Relaxed surfaces of CaTi2O4 (Cmcm)

Miller indices refer to the conventional cell with roughly a = 3.1 Å, b = 9.7 Å, c = 10.0 Å. A slab's termination, or an adsorbate's site, needn't be the most stable one. Unless it was free, the lattice is the bulk crystal's, which may come from another functional.

A (130) slab (10 Ca, 40 O and 20 Ti atoms), relaxed in PBEsol:
70
Lattice="6.6418 0 0 0 10.0124 0 0 0 25.4431" pbc="T T F"
O 1.889 7.509 7.547
Ca 6.209 7.509 7.542
O 4.351 6.045 7.913
O 4.351 8.974 7.913
O 0.411 5.071 8.221
O 0.411 9.948 8.221
Ti 2.312 5.752 8.258
Ti 2.312 9.267 8.258
Ti 5.147 0.554 8.66
O 3.072 0.998 8.745
O 3.072 4.008 8.745
Ti 5.147 4.452 8.66
O 5.658 2.503 8.779
Ca 1.374 2.503 8.899
Ca 4.245 7.509 9.807
O 6.506 7.509 9.776
O 2.333 6.152 10.125
O 2.333 8.867 10.125
Ti 0.306 5.646 10.195
Ti 0.306 9.373 10.195
O 5.006 0.019 10.537
O 5.006 4.988 10.537
Ti 3.072 0.668 10.818
Ti 3.072 4.339 10.818
O 1.057 1.097 10.885
O 1.057 3.909 10.885
O 3.554 2.503 11.181
Ca 5.879 2.503 11.206
Ca 2.063 7.509 11.978
O 4.414 7.509 12.086
O 0.237 6.089 12.292
O 0.237 8.93 12.292
Ti 4.864 5.655 12.498
Ti 4.864 9.364 12.498
O 2.948 0 12.722
O 2.948 5.006 12.722
Ti 1.033 0.649 12.945
Ti 1.033 4.358 12.945
O 5.659 1.083 13.151
O 5.659 3.923 13.151
O 1.482 2.503 13.358
Ca 3.833 2.503 13.465
Ca 0.017 7.509 14.237
O 2.343 7.509 14.262
Ti 2.824 5.674 14.625
O 4.84 6.103 14.558
O 4.84 8.916 14.558
Ti 2.824 9.345 14.625
O 0.89 5.025 14.906
O 0.89 9.994 14.906
Ti 5.59 0.64 15.248
Ti 5.59 4.367 15.248
O 3.563 1.145 15.318
O 3.563 3.861 15.318
Ca 1.651 2.503 15.636
O 6.032 2.503 15.667
Ca 4.523 7.509 16.544
O 2.824 6.004 16.698
O 0.238 7.509 16.664
O 2.824 9.014 16.698
Ti 0.749 5.56 16.783
Ti 0.749 9.459 16.783
O 5.485 0.065 17.222
Ti 3.584 0.746 17.185
Ti 3.584 4.26 17.185
O 5.485 4.941 17.222
O 1.545 1.038 17.53
O 1.545 3.968 17.53
O 4.008 2.503 17.896
Ca 6.329 2.503 17.901

A (131) slab (10 Ca, 40 O and 20 Ti atoms), relaxed in PBEsol with the first 27 atoms held:
70
Lattice="6.6418 0 0 2.0671 10.2532 0 0 0 25.6223" pbc="T T F"
O 5.015 7.874 10.981
Ti 3.102 8.446 11.395
O 7.697 8.829 11.641
Ca 2.1 5.124 11.824
Ti 4.862 3.203 11.925
O 6.908 3.653 11.864
O 4.422 5.102 11.923
O 2.948 2.509 12.06
Ti 1.034 1.815 12.195
O 3.541 10.169 12.197
O 5.63 1.365 12.256
Ca 5.863 10.147 12.295
O 6.908 6.442 12.479
Ti 4.862 6.825 12.724
O 2.948 7.398 13.138
Ti 7.676 7.97 13.553
O 5.63 8.353 13.798
O 4.841 3.177 14.021
Ca 6.675 4.648 13.982
Ti 2.795 2.727 14.082
O 2.355 4.627 14.08
O 0.881 2.033 14.217
O 3.563 0.889 14.413
Ti 5.609 1.339 14.352
O 8.116 9.693 14.354
Ca 3.796 9.671 14.453
O 4.841 5.966 14.636
O 4.367 4.608 7.538
O 1.919 6.097 7.495
Ca 6.252 6.052 7.516
O 5.817 1.184 7.749
O 7.101 3.642 7.697
Ti 2.385 4.242 7.843
Ca 1.343 1.036 7.946
O 3.112 2.4 7.936
Ti 5.201 2.878 7.972
O 4.386 7.415 8.171
Ti 2.326 7.636 8.578
O 7.083 8.282 8.739
Ti 5.207 8.749 9.265
O 3.102 9.315 9.302
Ti 6.992 3.704 9.749
Ca 4.283 5.609 9.718
O 6.553 5.589 9.732
O 2.383 4.188 9.754
O 3.529 0.353 9.923
O 5.035 2.987 9.91
Ca 5.831 0.344 9.954
O 1.067 1.842 10.056
Ti 3.099 2.25 10.058
O 2.375 6.86 10.325
Ti 6.989 7.317 10.545
Ti 2.851 6.33 14.88
O 7.551 6.92 15.284
Ti 5.621 7.522 15.757
O 3.586 8.01 15.949
O 2.815 2.652 16.147
Ti 0.767 2.212 16.152
Ti 3.579 0.859 16.318
Ca 4.606 4.064 16.262
O 5.479 1.532 16.431
O 6.908 4.111 16.387
O 6.027 9.264 16.536
O 1.544 0.52 16.61
O 2.776 5.322 16.748
Ca 8.31 9.314 16.722
Ti 7.391 5.982 16.997
O 5.44 6.323 17.417
Ti 3.529 6.833 17.448
O 1.787 7.356 18.006

A (110) slab (8 Ca, 32 O and 16 Ti atoms), relaxed in PBEsol:
56
Lattice="5.0802 0 0 0 10.0124 0 0 0 26.2135" pbc="T T F"
O 0.799 7.509 7.361
O 1.565 0.857 7.986
O 1.565 4.149 7.986
Ti 0.683 5.714 8.082
Ti 0.683 9.305 8.082
Ca 3.154 7.509 8.5
O 4.068 5.244 8.718
O 4.068 9.775 8.718
Ca 0.331 2.503 8.904
O 1.633 6.164 9.674
O 1.633 8.854 9.674
Ti 2.639 0.618 9.801
O 3.216 2.503 9.809
Ti 2.639 4.388 9.801
O 4.314 7.509 10.413
Ti 4.898 5.659 10.622
Ti 4.898 9.359 10.622
O 0.844 1.074 10.81
O 0.844 3.933 10.81
Ca 2.198 7.509 11.436
O 3.289 0.034 11.656
O 3.289 4.972 11.656
Ca 4.391 2.503 11.882
O 0.665 6.094 12.492
O 0.665 8.924 12.492
Ti 1.669 0.644 12.72
Ti 1.669 4.362 12.72
O 2.251 2.503 12.859
O 3.405 7.509 13.355
Ti 3.987 5.65 13.493
Ti 3.987 9.368 13.493
O 4.992 1.088 13.721
O 4.992 3.918 13.721
Ca 1.265 7.509 14.332
O 2.367 5.04 14.558
O 2.367 9.979 14.558
Ca 3.458 2.503 14.778
O 4.812 6.08 15.403
O 4.812 8.939 15.403
Ti 0.758 0.653 15.591
Ti 0.758 4.353 15.591
O 1.342 2.503 15.801
Ti 3.017 5.624 16.412
O 2.44 7.509 16.404
Ti 3.017 9.394 16.412
O 4.023 1.158 16.539
O 4.023 3.848 16.539
Ca 0.245 7.509 17.31
O 1.588 0.238 17.496
O 1.588 4.768 17.496
Ca 2.502 2.503 17.714
Ti 4.973 0.708 18.131
Ti 4.973 4.298 18.131
O 4.092 5.863 18.227
O 4.092 9.155 18.227
O 4.858 2.503 18.853
